Relaxed structures: Im-3m Cr(110) on Fm-3m CoSi2(110)

3 cells of Cr(110) on 2 of CoSi2(110), with [1-11] along [001]; the film is strained by +3.9% and +3.9% in the plane and −4.2% along its normal. The learned potential PET-MAD placed the film on the substrate, for up to three pairs of terminations. DFT then relaxed up to 6 Å on each side of the interface, with the rest of the substrate held and the rest of the film rigid, and the same atoms of each slab alone.

The interface (Co14Cr36Si28), relaxed in r2SCAN+rVV10:
78
Lattice="0 5.3079 0 -7.5065 0 0 0 0 38.4" pbc="T T F"
Co -3.758 0.003 7.562
Co -0.004 0.003 7.562
Si -5.633 1.279 7.631
Si -1.879 1.279 7.631
Si -5.633 4.032 7.626
Si -1.88 4.032 7.626
Si -3.753 1.322 9.405
Si 0 1.322 9.405
Co -5.631 2.656 9.431
Co -1.877 2.656 9.431
Si -3.753 3.993 9.405
Si 0 3.993 9.405
Co -3.755 0.001 11.273
Co -0.002 0.001 11.273
Si -5.63 1.327 11.305
Si -1.877 1.327 11.305
Si -5.63 3.986 11.307
Si -1.877 3.986 11.307
Si -3.753 1.327 13.156
Si 0 1.327 13.156
Co -5.63 2.654 13.156
Co -1.877 2.654 13.156
Si -3.753 3.981 13.156
Si 0 3.981 13.156
Si -5.628 1.313 15.018
Si -1.881 1.318 15.02
Si -5.628 3.987 15.022
Si -1.881 3.992 15.018
Co -3.755 5.306 15.021
Co -0.001 5.306 15.027
Si -3.752 1.306 16.881
Si -0.007 1.319 16.88
Co -5.623 2.642 16.898
Co -1.888 2.66 16.897
Si -7.505 3.983 16.879
Si -3.759 3.997 16.881
Si -5.681 1.265 18.7
Si -1.855 1.409 18.735
Si -5.656 3.892 18.737
Si -1.833 4.03 18.702
Co -3.756 5.306 18.787
Co -0.006 5.303 18.777
Cr -7.456 1.349 20.834
Cr -0.032 3.935 20.831
Cr -2.453 0.366 20.873
Cr -4.998 2.28 20.856
Cr -2.493 3.001 20.86
Cr -5.033 4.913 20.879
Cr -6.252 0.44 22.904
Cr -3.74 1.306 22.897
Cr -1.242 2.183 22.905
Cr -6.25 3.098 22.906
Cr -3.751 3.975 22.897
Cr -1.24 4.841 22.904
Cr -2.495 0.427 24.964
Cr -7.499 1.314 24.966
Cr -4.997 2.199 24.961
Cr -2.495 3.081 24.961
Cr -7.501 3.966 24.966
Cr -4.997 4.853 24.964
Cr -6.249 0.428 27.023
Cr -3.747 1.313 27.023
Cr -1.244 2.197 27.023
Cr -6.249 3.082 27.023
Cr -3.747 3.967 27.023
Cr -1.244 4.851 27.023
Cr -2.496 0.428 29.021
Cr -7.5 1.313 29.021
Cr -4.998 2.197 29.021
Cr -2.496 3.082 29.021
Cr -7.5 3.967 29.021
Cr -4.998 4.851 29.021
Cr -6.249 0.428 31.019
Cr -3.747 1.313 31.019
Cr -1.244 2.197 31.019
Cr -6.249 3.082 31.019
Cr -3.747 3.967 31.019
Cr -1.244 4.851 31.019

The strained slab of Im-3m Cr(110) alone (Cr36), relaxed in r2SCAN+rVV10:
36
Lattice="0 5.3079 0 -7.5065 0 0 0 0 23.04" pbc="T T F"
Cr -2.498 0.425 6.392
Cr -7.502 1.31 6.392
Cr -5 2.195 6.392
Cr -2.498 3.079 6.392
Cr -7.502 3.964 6.392
Cr -5 4.848 6.392
Cr -6.251 0.425 8.425
Cr -3.749 1.31 8.425
Cr -1.246 2.195 8.425
Cr -6.251 3.079 8.425
Cr -3.749 3.964 8.425
Cr -1.246 4.849 8.425
Cr -2.497 0.425 10.469
Cr -7.502 1.31 10.469
Cr -4.999 2.195 10.469
Cr -2.497 3.079 10.469
Cr -7.502 3.964 10.469
Cr -4.999 4.849 10.469
Cr -6.25 0.426 12.519
Cr -3.748 1.31 12.519
Cr -1.246 2.195 12.519
Cr -6.25 3.08 12.519
Cr -3.748 3.964 12.519
Cr -1.246 4.849 12.519
Cr -2.497 0.426 14.517
Cr -7.502 1.31 14.517
Cr -4.999 2.195 14.517
Cr -2.497 3.08 14.517
Cr -7.502 3.964 14.517
Cr -4.999 4.849 14.517
Cr -6.25 0.426 16.515
Cr -3.748 1.31 16.515
Cr -1.246 2.195 16.515
Cr -6.25 3.08 16.515
Cr -3.748 3.964 16.515
Cr -1.246 4.849 16.515
